Relaxed point defects in Sr2HfTiO6 (Pc)

Each is one defect in a periodic cell, named by the atoms that it adds and removes. Nearby atoms may have rearranged, and its site needn't be the most stable one. Unless it was free, the lattice is the bulk crystal's, which may come from another functional.

O in place of one Ti atom (Hf8O49Sr16Ti7, charge -3, atomic moments summing to 0.9 μB), loosely relaxed in r2SCAN:
80
Lattice="8.001 -5.6625 5.6662 8.001 5.6625 5.6662 -0.0202 0 11.3331" pbc="T T T"
O 3.997 1.719 2.917
Sr 3.757 -1.306 3.023
O 2.023 -0.115 4.482
O 5.714 0.236 4.611
Sr 3.639 1.492 5.475
Sr 7.817 -4.289 5.555
O 3.825 -1.687 5.785
Hf 5.885 -1.424 5.764
O 7.977 -1.232 5.833
O 7.931 4.49 5.812
O 5.966 -3.164 6.832
O 5.982 2.488 6.821
O 9.705 2.724 7.098
O 2.03 -0.031 7.236
O 10.105 0.043 7.159
O 9.82 -2.407 7.51
O 5.764 -0.337 7.485
Ti 9.885 1.435 8.447
Hf 5.874 1.426 8.548
O 11.836 1.715 8.535
Sr 8.16 4.45 8.492
Sr 3.771 -1.429 8.606
Sr 7.931 -1.397 8.611
O 7.953 1.171 8.58
O 3.816 1.614 8.627
O 7.783 -4.511 8.656
Sr 11.804 -1.476 8.652
O 6.029 -2.552 9.694
O 6.113 3.126 9.663
O 1.986 0.006 10.017
O 10.038 0.052 10.024
O 9.733 2.845 9.979
O 9.695 -2.682 10.159
O 13.694 0.24 10.219
O 5.778 0.277 10.26
Sr 8.062 -4.259 11.119
O 3.837 -1.696 11.242
Ti 9.884 -1.357 11.329
Sr 7.996 1.423 11.258
Ti 9.873 4.24 11.339
O 11.839 -1.63 11.361
Hf 5.875 -1.435 11.389
Hf 13.892 -1.447 11.407
Sr 11.773 1.407 11.438
O 7.924 -1.128 11.485
O 7.915 4.493 11.458
Sr 3.844 1.286 11.604
O 6.099 -3.141 12.498
O 6.146 2.523 12.515
O 2.155 -0.315 12.787
O 9.642 2.762 12.819
O 9.757 -2.876 12.872
O 10.07 -0.024 12.898
O 5.647 -0.31 13.085
O 13.64 -0.301 13.069
Sr 7.966 -1.452 14.096
Sr 7.988 4.281 14.132
Ti 9.886 -4.259 14.151
Sr 11.763 -1.449 14.239
Hf 5.891 1.412 14.23
Hf 13.874 1.386 14.22
Ti 9.847 1.47 14.162
O 11.756 1.676 14.236
O 7.924 -4.488 14.287
O 7.97 1.038 14.327
O 6.076 -2.588 15.39
O 6.181 3.089 15.388
O 9.666 -2.754 15.628
O 9.657 2.794 15.609
O 10.08 -0.008 15.725
O 13.566 0.233 15.927
Ti 9.892 -1.36 16.921
Hf 13.862 -1.437 17.046
Sr 7.955 1.419 16.973
Ti 9.875 4.308 17.03
O 11.794 -1.784 17.064
Sr 11.738 1.475 17.053
O 9.718 -3.54 18.122
O 13.676 -0.315 18.766
Hf 13.85 1.41 19.846

O in place of one Ti atom (Hf8O49Sr16Ti7, charge -5, atomic moments summing to 0.9 μB), loosely relaxed in r2SCAN:
80
Lattice="8.001 -5.6625 5.6662 8.001 5.6625 5.6662 -0.0202 0 11.3331" pbc="T T T"
Sr 3.693 -1.361 3.027
O 3.986 1.706 2.968
O 2.005 -0.174 4.474
O 5.706 0.239 4.644
Sr 3.587 1.422 5.547
O 7.946 -1.186 5.728
O 3.848 -1.713 5.767
Hf 5.897 -1.439 5.765
Hf 5.919 4.178 5.8
O 7.932 4.507 5.763
O 6.031 -3.175 6.845
O 6.084 2.459 6.858
O 2.012 -0.105 7.201
O 9.587 2.887 7.248
O 5.767 -0.395 7.509
O 10.085 -1.713 7.623
Ti 9.843 1.44 8.431
O 3.829 1.592 8.458
O 11.824 1.688 8.49
Sr 7.977 -1.735 8.562
Sr 3.737 -1.43 8.639
Hf 5.9 1.36 8.573
Sr 8.169 4.515 8.589
O 7.791 -4.399 8.72
O 7.955 1.023 8.65
Sr 11.978 -1.489 8.854
O 5.898 -2.561 9.724
O 6.17 3.075 9.669
O 2.014 -0.016 10.011
O 10.114 0.007 10.014
O 9.738 2.783 10.016
O 9.696 -2.741 10.173
O 13.637 0.194 10.228
O 5.624 0.29 10.31
Sr 8.071 -4.313 11.217
Ti 9.87 -1.389 11.305
Sr 8.01 1.426 11.304
O 3.807 -1.724 11.356
O 11.861 -1.699 11.439
Hf 5.852 -1.414 11.408
O 7.896 -1.118 11.437
Ti 9.878 4.21 11.42
Sr 11.725 1.412 11.451
O 7.906 4.422 11.472
Sr 3.703 1.374 11.769
O 6.102 -3.146 12.512
O 6.068 2.503 12.537
O 9.673 -2.933 12.78
O 2.112 -0.241 12.792
O 10.054 -0.047 12.844
O 9.683 2.743 12.824
O 5.643 -0.345 13.144
O 13.704 -0.333 13.119
Sr 7.995 -1.44 14.135
Ti 9.886 -4.197 14.189
O 7.949 1.088 14.25
Hf 13.871 1.374 14.235
O 11.786 1.65 14.186
Sr 8.039 4.224 14.168
O 7.896 -4.567 14.258
Sr 11.725 -1.482 14.269
Ti 9.873 1.341 14.257
Hf 5.876 1.38 14.27
O 9.685 -2.786 15.387
O 6.066 -2.621 15.391
O 6.189 3.07 15.419
O 10.056 -0.032 15.575
O 9.703 2.758 15.645
O 13.656 0.224 15.934
Sr 7.829 -4.313 16.858
O 11.828 -1.742 16.862
Hf 13.852 -1.483 17.039
Sr 8.011 1.39 16.987
Sr 11.789 1.451 17.005
Ti 9.879 -1.477 17.137
Ti 9.875 4.321 17.087
O 9.611 -3.238 17.776
O 9.985 0.402 18.199
O 13.662 -0.33 18.744
Hf 13.843 1.383 19.847

Sr in place of one O atom (Hf8O47Sr17Ti8, charge +4), loosely relaxed in r2SCAN:
80
Lattice="8.001 -5.6625 5.6662 8.001 5.6625 5.6662 -0.0202 0 11.3331" pbc="T T T"
Ti 2.015 1.114 2.614
Sr 3.861 -1.546 2.827
O 3.795 1.521 3.115
O 1.814 0.173 4.388
O 5.967 0.28 4.545
O 3.787 -1.403 5.642
Sr 7.96 -4.217 5.679
Hf 5.857 -1.393 5.67
O 7.949 -1.367 5.717
Sr 3.899 1.332 5.784
O 7.999 4.38 5.808
O 5.926 -3.022 6.926
O 5.991 2.591 6.864
O 9.875 0.103 7.065
O 1.861 0.032 7.169
O 9.935 2.868 7.163
O 5.723 -0.17 7.313
O 9.76 -2.814 7.626
Sr 7.847 -1.027 8.147
O 8.001 -4.6 8.402
Ti 9.876 1.492 8.368
Sr 3.8 -1.364 8.486
Sr 11.767 -1.401 8.518
Hf 5.852 1.465 8.539
Sr 7.876 4.179 8.489
O 7.95 1.421 8.567
O 3.781 1.538 8.552
O 11.756 1.355 8.703
O 5.855 3.116 9.695
O 6.494 -2.651 9.781
O 9.766 -0.484 9.927
O 1.901 -0.039 9.907
Sr 8.813 -2.898 10.033
O 9.828 2.855 10.002
O 5.883 0.205 10.161
O 13.852 0.331 10.331
O 3.851 -1.606 11.117
Sr 3.847 1.406 11.209
O 11.795 -1.654 11.259
Sr 7.94 1.444 11.343
Ti 9.854 4.256 11.273
Hf 5.929 -1.437 11.395
Hf 13.889 -1.408 11.369
Sr 11.886 1.581 11.405
O 7.903 4.212 11.439
O 7.991 -1.262 11.711
Ti 10.016 -1.143 11.663
Sr 7.619 -4.698 11.824
O 5.82 2.46 12.465
O 5.749 -3.134 12.57
O 9.818 -2.881 12.638
O 2.227 -0.034 12.627
O 10.242 0.186 12.804
O 9.901 2.911 12.844
O 5.693 -0.294 13.064
O 13.695 -0.262 13.075
Ti 9.855 -4.235 14.111
O 7.982 1.314 14.077
Sr 7.869 -1.393 14.25
Hf 5.869 1.415 14.198
Hf 13.941 1.395 14.231
Ti 9.913 1.598 14.183
Sr 7.987 4.24 14.215
O 7.902 -4.247 14.262
Sr 11.852 -1.381 14.311
O 11.864 1.683 14.382
O 6.048 3.117 15.338
O 5.842 -2.55 15.356
O 9.931 -0.036 15.576
O 9.824 -2.839 15.701
O 9.701 2.801 15.651
O 13.76 0.227 15.931
Ti 9.859 -1.324 16.871
Sr 7.915 1.504 16.931
Ti 9.911 4.268 16.871
Sr 11.763 1.44 16.995
O 11.746 -1.52 17.146
Hf 13.803 -1.49 17.084
O 13.888 -0.297 18.774
Hf 13.799 1.39 19.962

Sr in place of one O atom (Hf8O47Sr17Ti8, charge +5, atomic moments summing to 0.9 μB), loosely relaxed in r2SCAN:
80
Lattice="8.001 -5.6625 5.6662 8.001 5.6625 5.6662 -0.0202 0 11.3331" pbc="T T T"
Ti 2.032 1.096 2.604
Sr 3.864 -1.552 2.83
O 3.788 1.53 3.117
O 1.805 0.158 4.354
O 5.96 0.277 4.536
O 3.78 -1.393 5.637
Sr 7.957 -4.215 5.665
Hf 5.854 -1.389 5.669
O 7.942 -1.368 5.715
Sr 3.907 1.328 5.79
O 8.002 4.371 5.804
O 5.932 -3.01 6.941
O 5.972 2.6 6.867
O 9.865 0.09 7.074
O 1.854 0.051 7.155
O 9.937 2.861 7.159
O 5.716 -0.161 7.306
O 9.751 -2.83 7.603
Sr 7.827 -1.032 8.152
O 8.023 -4.579 8.407
Ti 9.874 1.487 8.366
Sr 3.794 -1.358 8.479
Sr 11.779 -1.392 8.508
O 3.774 1.535 8.549
Hf 5.851 1.467 8.537
Sr 7.87 4.173 8.493
O 7.944 1.424 8.56
O 11.754 1.341 8.697
O 5.851 3.111 9.7
O 6.52 -2.663 9.796
O 9.749 -0.472 9.94
O 1.895 -0.042 9.901
Sr 8.846 -2.898 10.033
O 9.829 2.839 10.009
O 5.899 0.192 10.153
O 13.855 0.329 10.328
O 3.856 -1.608 11.105
Sr 3.85 1.41 11.205
O 11.789 -1.647 11.252
Sr 7.933 1.457 11.345
Ti 9.848 4.223 11.289
Hf 5.908 -1.444 11.39
Hf 13.9 -1.403 11.369
Sr 11.895 1.581 11.398
O 7.904 4.211 11.43
O 8.017 -1.269 11.701
Ti 10.03 -1.133 11.681
Sr 7.618 -4.694 11.818
O 5.812 2.464 12.466
O 5.755 -3.127 12.572
O 2.237 -0.047 12.62
O 9.816 -2.847 12.656
O 10.251 0.201 12.809
O 9.903 2.92 12.845
O 5.705 -0.293 13.054
O 13.712 -0.251 13.075
Ti 9.848 -4.257 14.137
O 7.982 1.324 14.076
Hf 5.881 1.418 14.193
Hf 13.92 1.404 14.24
Ti 9.911 1.595 14.194
Sr 7.979 4.236 14.218
O 7.902 -4.233 14.259
Sr 7.861 -1.391 14.267
Sr 11.857 -1.379 14.317
O 11.866 1.688 14.39
O 6.036 3.118 15.338
O 5.833 -2.557 15.365
O 9.925 -0.034 15.576
O 9.825 -2.843 15.71
O 9.703 2.798 15.652
O 13.771 0.225 15.924
Ti 9.857 -1.325 16.872
Sr 7.912 1.502 16.937
Ti 9.908 4.256 16.874
Sr 11.759 1.429 17.004
Hf 13.8 -1.489 17.084
O 11.743 -1.508 17.151
O 13.894 -0.295 18.771
Hf 13.796 1.389 19.961

Sr in place of one Hf atom (Hf7O48Sr17Ti8, charge -2), loosely relaxed in r2SCAN:
80
Lattice="8.001 -5.6625 5.6662 8.001 5.6625 5.6662 -0.0202 0 11.3331" pbc="T T T"
Sr 3.737 -1.487 2.883
O 3.593 1.819 3.059
O 2.051 -0.082 4.319
O 5.661 0.319 4.896
Hf 5.874 -1.412 5.742
Sr 3.697 1.459 5.669
O 3.8 -1.644 5.881
O 7.972 4.512 5.894
O 6.012 2.541 6.837
O 6.104 -3.141 6.871
O 1.923 0.04 7.141
O 9.915 0.038 7.137
O 9.616 -2.842 7.156
O 9.789 2.848 7.2
O 5.859 -0.367 7.54
Ti 9.85 -4.231 8.419
Ti 9.875 1.412 8.441
Sr 7.982 -1.398 8.479
Hf 5.876 1.412 8.54
O 3.807 1.514 8.517
O 11.816 1.515 8.501
Sr 7.95 4.232 8.487
O 7.922 -4.571 8.638
Sr 3.78 -1.392 8.564
Sr 11.818 -1.371 8.579
O 7.943 1.317 8.643
O 5.881 3.194 9.564
O 6.142 -2.579 9.703
O 1.95 -0.036 9.96
O 9.974 -0.038 9.954
O 9.84 2.802 10.023
O 9.58 -2.809 10.066
O 5.742 0.282 10.262
O 13.748 0.37 10.304
Sr 7.918 -4.284 11.264
O 3.793 -1.639 11.283
O 11.807 -1.629 11.317
Ti 9.854 -1.409 11.277
Sr 8.034 1.397 11.294
Ti 9.883 4.247 11.283
O 7.945 4.437 11.315
Hf 5.872 -1.428 11.393
Hf 13.895 -1.389 11.38
Sr 3.794 1.444 11.357
Sr 11.81 1.441 11.413
O 7.945 -1.156 11.527
O 6.077 2.476 12.182
O 5.992 -3.225 12.456
O 2.09 0.048 12.799
O 10.125 0.048 12.779
O 9.668 2.822 12.847
O 9.772 -2.813 12.865
O 5.647 -0.601 13.135
O 13.658 -0.26 13.098
Ti 9.87 -4.227 14.116
Ti 9.894 1.407 14.103
Sr 8.018 4.31 14.125
Sr 7.917 -1.449 14.154
Sr 11.767 -1.45 14.17
Sr 5.857 1.415 14.201
Hf 13.88 1.413 14.226
O 11.841 1.732 14.249
O 7.935 -4.35 14.301
O 8.149 1.01 14.387
O 5.902 -2.536 15.348
O 6.164 3.394 15.344
O 9.847 -2.86 15.683
O 10.182 -0.078 15.669
O 9.69 2.84 15.709
O 13.664 0.291 15.927
Ti 9.887 -1.407 16.944
Sr 7.911 1.393 16.925
Ti 9.858 4.256 16.947
Sr 7.974 -4.238 16.978
Hf 13.865 -1.436 17.031
O 7.944 -1.235 16.961
Sr 11.75 1.446 17.018
O 11.795 -1.631 17.239
O 13.84 -0.325 18.779
Hf 13.865 1.412 19.877

Sr in place of one Hf atom (Hf7O48Sr17Ti8, charge -1, atomic moments summing to 0.9 μB), loosely relaxed in r2SCAN:
80
Lattice="8.001 -5.6625 5.6662 8.001 5.6625 5.6662 -0.0202 0 11.3331" pbc="T T T"
Sr 3.706 -1.499 2.885
O 3.602 1.801 3.053
O 2.034 -0.08 4.319
O 5.688 0.334 4.896
Hf 5.877 -1.431 5.742
Sr 3.69 1.459 5.672
O 3.804 -1.63 5.866
O 7.966 4.489 5.875
O 6.007 2.54 6.838
O 6.094 -3.146 6.86
O 1.918 0.041 7.14
O 9.903 0.036 7.137
O 9.631 -2.841 7.153
O 9.795 2.845 7.199
O 5.856 -0.353 7.517
Ti 9.853 -4.232 8.423
Ti 9.873 1.412 8.445
Sr 7.994 -1.394 8.476
Hf 5.877 1.419 8.539
O 3.807 1.51 8.518
O 11.818 1.5 8.506
Sr 7.964 4.234 8.495
O 7.921 -4.554 8.638
Sr 3.767 -1.397 8.553
Sr 11.789 -1.373 8.572
O 7.942 1.322 8.645
O 5.88 3.187 9.586
O 6.131 -2.568 9.694
O 1.944 -0.035 9.959
O 9.966 -0.038 9.955
O 9.845 2.801 10.023
O 9.594 -2.807 10.061
O 5.746 0.282 10.259
O 13.765 0.355 10.304
Sr 7.937 -4.283 11.272
O 3.802 -1.616 11.301
O 11.809 -1.62 11.323
Ti 9.854 -1.409 11.28
Sr 8.048 1.398 11.292
Sr 3.769 1.454 11.337
Ti 9.882 4.246 11.288
O 7.941 4.42 11.325
Hf 5.878 -1.431 11.363
Hf 13.889 -1.389 11.401
Sr 11.795 1.439 11.408
O 7.941 -1.163 11.519
O 6.045 2.451 12.169
O 5.976 -3.201 12.464
O 2.069 0.046 12.796
O 10.113 0.048 12.779
O 9.687 2.828 12.847
O 9.778 -2.814 12.861
O 13.672 -0.275 13.106
O 5.68 -0.614 13.163
Ti 9.871 -4.226 14.116
Ti 9.894 1.407 14.106
Sr 8.041 4.319 14.133
Sr 11.754 -1.452 14.174
Sr 7.953 -1.449 14.164
Sr 5.858 1.414 14.194
Hf 13.88 1.411 14.226
O 7.933 -4.336 14.302
O 11.843 1.717 14.252
O 8.142 1.032 14.383
O 5.886 -2.525 15.336
O 6.132 3.382 15.327
O 9.857 -2.857 15.681
O 10.164 -0.074 15.667
O 9.708 2.843 15.709
O 13.674 0.301 15.939
Ti 9.886 -1.407 16.948
Sr 7.934 1.391 16.939
Sr 7.991 -4.249 16.984
Hf 13.864 -1.414 17.034
O 7.94 -1.253 16.955
Sr 11.733 1.452 17.014
Ti 9.86 4.258 16.951
O 11.798 -1.61 17.238
O 13.851 -0.332 18.791
Hf 13.866 1.408 19.883

Sr in place of one Ti atom (Hf8O48Sr17Ti7, charge -2), loosely relaxed in r2SCAN:
80
Lattice="8.001 -5.6625 5.6662 8.001 5.6625 5.6662 -0.0202 0 11.3331" pbc="T T T"
Sr 3.799 -1.536 2.893
O 4.051 2.034 2.932
O 2.316 -0.244 4.43
O 5.609 0.256 4.567
Hf 5.877 -1.42 5.719
Sr 3.728 1.495 5.672
O 3.859 -1.765 5.946
O 7.972 4.501 5.91
O 6.214 -3.105 6.883
O 5.975 2.561 6.868
O 9.447 -2.58 7.007
O 1.932 0.058 7.119
O 9.909 0.093 7.114
O 9.826 2.836 7.199
O 5.837 -0.292 7.431
Sr 9.858 -4.265 8.508
Sr 3.749 -1.412 8.531
Sr 7.954 -1.304 8.526
Sr 11.761 -1.272 8.532
Hf 5.858 1.411 8.546
Ti 9.865 1.429 8.466
O 11.827 1.471 8.543
Sr 7.925 4.094 8.516
O 7.926 1.351 8.613
O 3.812 1.488 8.562
O 7.694 -4.886 8.798
O 6.194 -2.583 9.717
O 5.865 3.13 9.666
O 1.896 -0.074 9.882
O 9.913 -0.043 9.947
O 9.835 2.744 10.043
O 5.807 0.281 10.243
O 13.83 0.278 10.236
O 9.534 -2.776 10.267
O 3.845 -1.723 11.106
O 11.835 -1.596 11.214
Sr 7.861 -4.289 11.314
Ti 9.915 4.168 11.337
O 7.936 4.421 11.283
Hf 5.864 -1.422 11.375
Ti 9.851 -1.358 11.354
Hf 13.9 -1.415 11.371
Sr 8.036 1.392 11.388
Sr 3.88 1.454 11.376
Sr 11.825 1.366 11.457
O 7.909 -1.131 11.608
O 5.928 -3.113 12.527
O 6.118 2.53 12.47
O 2.35 -0.141 12.552
O 10.098 0.054 12.789
O 9.854 -2.765 12.927
O 9.661 2.843 12.868
O 5.554 -0.251 13.048
O 13.536 -0.248 13.015
Ti 9.879 -4.235 14.107
Sr 8.02 4.281 14.132
O 7.931 -4.32 14.233
Sr 7.981 -1.422 14.19
O 7.954 1.088 14.197
Hf 5.881 1.437 14.211
Ti 9.869 1.421 14.204
Hf 13.863 1.39 14.228
O 11.795 1.729 14.195
Sr 11.733 -1.423 14.257
O 5.926 -2.566 15.353
O 6.327 3.053 15.444
O 10.078 0.003 15.58
O 9.808 -2.851 15.668
O 9.651 2.756 15.651
O 13.51 0.271 15.963
O 7.886 -1.098 16.811
Sr 7.978 -4.254 16.905
Sr 7.914 1.439 16.924
Ti 9.823 -1.437 16.979
Hf 13.856 -1.411 17.048
Sr 11.657 1.449 17.013
Ti 9.888 4.299 16.961
O 11.785 -1.617 17.193
O 13.859 -0.314 18.779
Hf 13.87 1.409 19.87

Sr in place of one Ti atom (Hf8O48Sr17Ti7, charge -1, atomic moments summing to 0.9 μB), loosely relaxed in r2SCAN:
80
Lattice="8.001 -5.6625 5.6662 8.001 5.6625 5.6662 -0.0202 0 11.3331" pbc="T T T"
Sr 3.796 -1.526 2.889
O 3.983 1.967 2.883
O 2.304 -0.235 4.448
O 5.594 0.252 4.569
Hf 5.893 -1.413 5.711
Sr 3.736 1.502 5.687
O 3.877 -1.79 5.948
O 7.959 4.469 5.907
O 6.319 -3.1 6.887
O 5.947 2.564 6.863
O 9.489 -2.607 6.978
O 1.956 0.051 7.132
O 9.945 0.075 7.11
O 9.849 2.811 7.176
O 5.828 -0.294 7.427
Sr 9.763 -4.279 8.528
Sr 3.728 -1.373 8.53
Sr 7.971 -1.285 8.494
Sr 11.78 -1.303 8.535
Hf 5.86 1.408 8.545
Ti 9.881 1.41 8.462
Sr 7.953 4.044 8.504
O 7.933 1.347 8.575
O 3.814 1.49 8.583
O 11.828 1.475 8.573
O 7.617 -4.948 9.05
O 6.182 -2.549 9.686
O 5.91 3.132 9.659
O 1.881 -0.063 9.894
O 9.903 -0.032 9.95
O 9.829 2.749 10.03
O 9.512 -2.749 10.241
O 13.839 0.277 10.224
O 5.817 0.3 10.255
O 3.83 -1.707 11.111
O 11.824 -1.584 11.228
Ti 9.922 4.167 11.346
O 7.954 4.403 11.332
Sr 7.896 -4.267 11.434
Hf 5.861 -1.411 11.368
Ti 9.848 -1.36 11.355
Hf 13.894 -1.404 11.375
Sr 3.835 1.444 11.396
Sr 8.034 1.382 11.375
Sr 11.781 1.355 11.385
O 7.903 -1.144 11.636
O 5.895 -3.116 12.511
O 6.106 2.518 12.477
O 2.279 -0.153 12.585
O 10.094 0.059 12.803
O 9.859 -2.784 12.901
O 9.668 2.83 12.877
O 5.547 -0.259 13.049
O 13.56 -0.207 13.011
Ti 9.891 -4.233 14.116
Sr 8.011 4.274 14.137
O 7.933 -4.317 14.208
Sr 7.989 -1.419 14.184
Sr 11.752 -1.436 14.232
O 7.932 1.092 14.22
Hf 5.855 1.416 14.215
Ti 9.843 1.418 14.207
Hf 13.801 1.474 14.172
O 11.811 1.757 14.218
O 5.951 -2.565 15.354
O 6.24 3.069 15.413
O 9.814 -2.833 15.643
O 10.096 0.011 15.575
O 9.637 2.761 15.652
O 13.646 0.282 15.904
Sr 8.005 -4.264 16.829
O 7.904 -1.064 16.824
Sr 7.914 1.452 16.95
Ti 9.829 -1.42 16.969
Sr 11.686 1.45 17.026
Ti 9.889 4.282 16.963
O 11.824 -1.564 17.13
Hf 13.9 -1.46 17.062
O 13.851 -0.303 18.753
Hf 13.865 1.414 19.863

Hf in place of one O atom (Hf9O47Sr16Ti8, charge +4), loosely relaxed in r2SCAN:
80
Lattice="8.001 -5.6625 5.6662 8.001 5.6625 5.6662 -0.0202 0 11.3331" pbc="T T T"
O 1.831 0.093 1.319
O 3.834 1.446 2.745
Ti 2.018 1.115 2.854
O 2.11 -0.267 4.183
O 5.727 0.245 4.481
Hf 5.815 -1.427 5.635
Sr 7.991 -4.207 5.684
O 3.793 -1.59 5.821
Sr 3.809 1.324 5.786
O 7.985 4.12 5.764
O 6.091 -3.03 6.904
O 5.73 2.644 6.891
O 1.888 0.131 7.129
O 5.667 -0.095 7.233
O 10.076 2.973 7.247
O 9.532 -2.727 7.913
Sr 7.81 -0.757 7.875
O 7.952 1.568 8.443
Ti 9.919 1.569 8.362
Sr 3.772 -1.36 8.475
Sr 7.951 4.231 8.538
Sr 11.691 -1.424 8.555
Hf 5.809 1.495 8.57
O 11.767 1.196 8.703
O 3.794 1.352 8.757
O 8.003 -4.461 9.032
O 6.322 -2.489 9.626
Hf 8.461 -2.521 9.68
O 5.847 3.155 9.692
O 9.513 -0.761 9.859
O 1.76 -0.094 9.901
O 9.886 2.603 10.096
O 6.069 0.221 10.168
O 13.995 0.322 10.284
O 3.85 -1.346 11.236
O 11.834 -1.29 11.326
Sr 3.838 1.402 11.331
Sr 7.965 1.412 11.328
Ti 9.887 4.106 11.273
O 7.956 4.242 11.289
Hf 5.902 -1.446 11.383
Hf 13.926 -1.393 11.361
Sr 11.891 1.443 11.393
O 7.996 -1.898 11.608
Sr 7.787 -4.602 11.71
Ti 10.03 -1.402 11.693
O 5.62 -3.134 12.531
O 5.954 2.496 12.461
O 9.847 0.189 12.663
O 9.786 2.928 12.908
O 5.999 -0.284 13.013
O 10.118 -2.671 13.088
O 13.999 -0.208 13.066
Sr 3.941 -1.435 14.112
Ti 9.879 -4.267 14.207
O 7.939 -4.102 14.219
Sr 7.95 -1.441 14.228
Sr 11.963 -1.335 14.241
Hf 5.905 1.429 14.179
Hf 13.918 1.418 14.239
Ti 9.888 1.528 14.151
O 11.866 1.569 14.159
Sr 7.965 4.219 14.223
O 7.973 1.38 14.322
O 5.801 -2.559 15.32
O 5.905 3.109 15.344
O 10.052 -0.118 15.465
O 9.889 2.752 15.71
O 9.868 -2.926 15.912
O 13.652 0.261 15.927
Ti 9.902 -1.3 16.831
O 7.922 -1.263 16.896
Sr 7.855 1.55 16.891
Ti 9.881 4.285 16.92
Sr 11.717 1.433 16.991
Hf 13.829 -1.444 17.086
O 11.759 -1.514 17.27
O 9.834 0.197 18.306
O 14.035 -0.283 18.75
Hf 13.825 1.385 19.905

Hf in place of one O atom (Hf9O47Sr16Ti8, charge +6), loosely relaxed in r2SCAN:
80
Lattice="8.001 -5.6625 5.6662 8.001 5.6625 5.6662 -0.0202 0 11.3331" pbc="T T T"
O 1.74 0.156 1.388
Sr 3.817 -1.41 2.95
O 1.877 0.051 4.219
O 5.973 0.451 4.705
O 3.825 -1.441 5.551
Sr 7.966 -4.115 5.712
O 7.894 -1.086 5.84
Sr 3.853 1.383 5.768
Hf 5.765 -1.443 5.912
Sr 8.033 1.655 6.11
O 5.793 -3.136 6.862
O 5.856 2.618 6.912
O 9.874 -2.702 7.078
O 2.086 -0.03 7.12
O 10.021 0.194 7.148
O 9.91 2.987 7.163
O 5.74 -0.257 7.506
Sr 11.752 -1.307 8.476
Ti 1.962 1.153 8.533
Ti 9.876 -4.241 8.616
O 7.958 -4.091 8.598
Sr 3.814 -1.446 8.629
Sr 8.01 -1.375 8.558
O 7.961 1.438 8.604
Ti 9.935 1.393 8.597
Hf 5.882 1.464 8.639
O 3.809 1.51 8.71
O 11.902 1.658 8.708
Sr 7.964 4.262 8.659
O 5.852 -2.464 9.694
O 5.909 3.201 9.696
O 10.117 -2.797 9.843
O 1.934 -0.153 9.886
O 9.967 0.034 9.912
O 9.811 2.846 10.075
O 14.005 0.402 10.31
O 5.872 0.39 10.392
O 8.04 -1.462 11.182
Ti 10.026 -1.509 11.213
Sr 8.041 -4.386 11.285
Sr 11.796 1.362 11.339
Sr 3.741 1.502 11.335
O 3.817 -1.381 11.437
Hf 5.914 -1.387 11.351
Hf 13.929 -1.359 11.399
O 11.87 -1.21 11.393
Sr 7.969 1.362 11.358
Ti 9.861 4.134 11.425
O 7.965 4.373 11.455
Ti 1.871 -1.225 11.607
O 5.916 2.596 12.482
O 6.002 -3.025 12.571
O 10.1 -2.903 12.562
O 9.806 -0.013 12.799
O 9.855 2.858 12.916
O 13.937 -0.24 13.122
O 6.456 -0.257 13.368
Sr 8.185 -2.149 13.469
O 3.819 1.257 14.003
Ti 9.887 1.264 14.049
O 8.017 -4.437 14.08
Sr 11.818 -1.518 14.165
Hf 5.752 1.62 14.157
Sr 7.867 4.291 14.213
Hf 13.891 1.429 14.272
O 11.702 1.493 14.456
O 7.955 1.618 14.548
O 6.388 -2.258 15.349
Hf 7.538 -0.345 15.258
O 5.687 3.22 15.318
O 9.701 -2.729 15.613
O 9.59 0.048 15.587
O 13.944 0.368 15.97
O 11.783 -1.336 16.941
O 8.016 4.109 16.871
Ti 9.904 -1.464 17.03
Hf 13.871 -1.349 17.039
Sr 11.905 1.413 17.182
O 13.733 -0.183 18.763
Hf 13.914 1.448 19.925

Hf in place of one O atom (Hf9O47Sr16Ti8, charge +5, atomic moments summing to 0.6 μB), loosely relaxed in r2SCAN:
80
Lattice="8.001 -5.6625 5.6662 8.001 5.6625 5.6662 -0.0202 0 11.3331" pbc="T T T"
Ti 2.006 1.084 2.8
O 3.818 1.441 2.759
O 2.105 -0.237 4.178
O 5.744 0.237 4.479
Hf 5.83 -1.432 5.646
O 7.989 4.132 5.749
O 3.801 -1.566 5.816
Sr 3.846 1.311 5.801
O 6.099 -3.041 6.906
O 5.741 2.647 6.898
O 1.889 0.134 7.113
O 5.697 -0.096 7.235
O 10.08 3.001 7.237
Sr 7.856 -0.753 7.883
O 9.522 -2.757 7.971
Ti 9.925 1.6 8.347
Sr 11.698 -1.414 8.546
Sr 3.781 -1.348 8.467
O 7.966 1.57 8.452
Hf 5.822 1.487 8.575
Sr 7.932 4.217 8.55
O 11.759 1.207 8.71
O 3.801 1.35 8.735
O 8.01 -4.49 9.088
O 6.36 -2.463 9.595
Hf 8.397 -2.576 9.716
O 5.846 3.145 9.7
O 9.508 -0.835 9.888
O 1.775 -0.096 9.887
O 9.891 2.632 10.092
O 6.083 0.218 10.176
O 13.979 0.317 10.284
O 3.856 -1.348 11.225
O 11.818 -1.293 11.319
Sr 3.842 1.411 11.311
Sr 7.948 1.461 11.337
Ti 9.89 4.121 11.276
O 7.952 4.23 11.302
Hf 5.888 -1.438 11.396
Hf 13.92 -1.395 11.36
Sr 11.899 1.465 11.391
O 8.008 -1.969 11.625
Ti 10.015 -1.335 11.709
Sr 7.752 -4.643 11.753
O 5.621 -3.137 12.528
O 5.928 2.496 12.466
O 1.812 0.114 12.622
O 9.848 0.201 12.655
O 9.801 2.938 12.91
O 10.119 -2.677 13.039
O 6.009 -0.288 13.013
O 13.998 -0.213 13.07
Sr 3.951 -1.437 14.141
Ti 9.883 -4.263 14.189
O 7.938 -4.116 14.226
Sr 7.941 -1.451 14.239
Sr 11.959 -1.365 14.239
Hf 5.9 1.429 14.181
Hf 13.899 1.4 14.23
Ti 9.886 1.562 14.172
O 11.869 1.578 14.163
Sr 7.951 4.221 14.227
O 7.974 1.399 14.303
O 5.811 -2.565 15.329
O 10.049 -0.104 15.447
O 5.895 3.1 15.352
O 9.888 2.752 15.71
O 9.874 -2.911 15.878
O 13.649 0.262 15.93
Ti 9.904 -1.287 16.805
O 7.936 -1.269 16.903
Sr 7.842 1.552 16.889
Ti 9.88 4.282 16.899
Sr 7.96 -4.203 16.974
Sr 11.721 1.429 16.997
Hf 13.813 -1.449 17.087
O 11.748 -1.516 17.267
O 9.846 0.208 18.307
O 14.01 -0.289 18.756
Hf 13.813 1.385 19.911
